Relaxed point defects in In7AlAs8 (F-43m)

Each is one defect in a periodic cell, named by the atoms that it adds and removes. Nearby atoms may have rearranged, and its site needn't be the most stable one. Unless it was free, the lattice is the bulk crystal's, which may come from another functional.

Ca in place of one In atom (Al4As32CaIn27, charge -1), relaxed in r2SCAN+rVV10:
64
Lattice="0 12.0546 0 -12.0546 0 0 0 0 12.0546" pbc="T T T"
In -6.03 6.024 0.004
In -3.018 9.048 0.003
Al -6.047 12.052 0.01
As -10.548 4.697 1.328
As -7.489 1.452 1.444
As -1.552 1.477 1.433
As -1.448 7.478 1.433
As -4.597 10.607 1.438
As -4.509 4.525 1.503
As -7.517 7.563 1.497
As -10.55 10.56 1.501
Ca -11.929 2.977 3.04
In -6.026 3.014 3.009
In -9.032 6.043 2.97
In -3.022 6.058 3.034
In -6.001 9.038 3.009
In 0.001 9.038 3.009
In -9.023 12.041 3.044
In -3.007 12.052 2.971
As -4.504 1.508 4.517
As -10.549 7.522 4.525
As -7.504 10.524 4.522
As -7.487 4.582 4.572
As -1.545 4.586 4.551
As -4.609 7.472 4.595
As -1.438 10.618 4.577
As -10.524 1.292 4.734
In -6.019 0.009 6.018
In -9.026 2.986 6.036
In -3.008 3.054 6.028
Al -6.046 6.016 6.027
In -0.041 6.047 6.044
In -9.04 9.038 6.024
In -3.017 9.052 5.997
Al -12.025 11.996 6.085
As -1.438 1.447 7.463
As -10.547 4.529 7.524
As -4.597 4.587 7.473
As -7.47 7.474 7.468
As -1.523 7.565 7.545
As -10.598 10.567 7.514
As -4.516 10.555 7.528
As -7.507 1.507 7.553
In -9.037 0.001 9.039
In -3.015 0.028 9.032
In -12.052 3.015 9.038
In -6.003 3.017 9.04
In -9.043 6.042 9.036
In -3.016 6.025 9.031
In -12.044 9.032 9.048
In -6.024 9.044 9.033
As -7.514 4.528 10.521
As -1.523 10.532 10.517
As -4.613 1.43 10.607
As -10.55 1.498 10.556
As -1.447 4.593 10.598
As -10.614 7.487 10.594
As -4.527 7.529 10.55
As -7.469 10.61 10.604
In -3.028 2.996 12.017
In -9.034 3.053 12.035
Al -12.035 6.055 12.024
In -9.048 9.05 12.039
In -0.043 12.037 12.033

Ca in place of one In atom (Al4As32CaIn27, atomic moments summing to 0.6 μB), loosely relaxed in r2SCAN+rVV10:
64
Lattice="0 12.0546 0 -12.0546 0 0 0 0 12.0546" pbc="T T T"
In -2.99 3.088 0.017
In -6.11 5.953 0.015
In -8.975 9.071 0.019
Ca -0.479 11.633 0.049
As -7.441 1.473 1.423
As -10.574 4.615 1.424
As -1.397 7.533 1.424
As -4.513 10.657 1.422
As -4.517 4.569 1.522
As -7.489 7.55 1.523
As -10.445 10.569 1.523
As -1.505 1.648 1.562
In -8.991 0.045 3.016
In -2.996 0.114 3.035
In -6.016 3.039 3.01
In -11.992 3.079 3.033
In -9.009 6.042 3.011
In -2.979 6.102 2.991
In -11.939 9.064 3.022
In -5.945 9.076 2.993
As -1.519 4.547 4.501
As -7.512 10.537 4.492
As -1.405 10.648 4.535
As -10.577 1.471 4.586
As -4.575 1.51 4.567
As -7.451 4.602 4.585
As -10.546 7.486 4.559
As -4.56 7.491 4.589
Al -12.038 0.015 6.001
In -6.096 0.001 6.049
In -9.013 3.039 6.033
In -3.014 3.034 6.013
In -12.052 5.97 6.05
Al -6.009 6.043 6.026
In -9.016 9.038 6.008
In -2.965 9.089 5.975
As -1.402 1.493 7.433
As -10.555 10.652 7.43
As -4.573 4.595 7.465
As -7.459 7.479 7.464
As -1.506 7.523 7.486
As -4.54 10.547 7.48
As -7.555 1.517 7.575
As -10.537 4.502 7.569
In -3.06 0.11 8.93
In -11.925 8.991 8.933
In -6.007 3.03 9.043
In -9.016 6.039 9.042
In -2.994 6.029 9.031
In -6.025 9.058 9.03
In -9.092 0.061 9.116
In -11.991 2.964 9.111
As -1.83 10.211 10.123
As -4.62 7.433 10.528
As -4.55 1.481 10.625
As -7.596 4.451 10.553
As -1.413 4.613 10.593
As -10.564 7.495 10.625
As -7.44 10.639 10.593
As -10.734 1.324 10.698
Al -6.002 0.013 12.042
In -9.137 2.915 12.02
Al -12.04 6.05 12.042
In -3.109 8.939 12.021

Ca in place of one In atom (Al4As32CaIn27, charge +1), loosely relaxed in r2SCAN+rVV10:
64
Lattice="0 12.0546 0 -12.0546 0 0 0 0 12.0546" pbc="T T T"
In -9.016 9.042 0.011
In -9.234 2.941 0.356
As -7.297 1.447 1.392
As -1.466 1.547 1.383
As -4.504 4.586 1.444
As -4.727 10.461 1.378
As -10.506 10.65 1.416
As -1.43 7.55 1.452
As -7.741 7.365 1.574
As -10.856 3.501 2.527
In -3.104 11.97 2.693
In -8.854 12.039 2.896
In -5.905 3.024 3.002
In -3.027 6.067 2.994
In -6.148 8.896 3.015
In -11.935 9.128 2.958
In -9.232 5.669 3.086
Ca -1.148 1.933 4.09
As -10.273 1.662 4.367
As -4.333 1.544 4.482
As -1.46 4.642 4.478
As -10.519 7.541 4.468
As -7.477 10.562 4.521
As -1.365 10.747 4.461
As -7.295 4.635 4.58
As -4.544 7.527 4.582
In -2.954 9.17 5.927
Al -11.892 0.01 6.017
In -5.927 0.065 5.961
In -8.853 3.131 6.043
In -0.034 6.152 6.013
In -8.99 9.022 5.987
In -3.101 3.333 6.11
Al -5.982 6.122 6.055
As -1.365 1.565 7.336
As -10.504 4.611 7.433
As -10.509 10.646 7.435
As -7.476 1.505 7.519
As -7.456 7.503 7.49
As -1.551 7.618 7.511
As -4.476 10.597 7.485
As -4.723 4.649 7.619
In -2.957 0.103 8.913
In -11.936 3.069 8.953
In -9.015 6.017 9.04
In -3.037 6.089 9.031
In -5.982 9.084 8.998
In -0.005 9.128 8.954
In -8.991 0.04 9.059
In -6.148 3.014 9.184
As -10.522 1.557 10.54
As -1.43 4.576 10.532
As -10.588 7.562 10.52
As -1.554 10.569 10.462
As -4.546 1.447 10.556
As -4.581 7.52 10.56
As -7.457 10.592 10.578
As -7.741 4.452 10.716
Al -0.314 6.401 11.681
In -0.038 0.013 11.928
In -3.03 3.037 12.015
In -3.039 9.049 11.993
Al -5.984 12.027 11.96
In -6.14 6.03 12.051
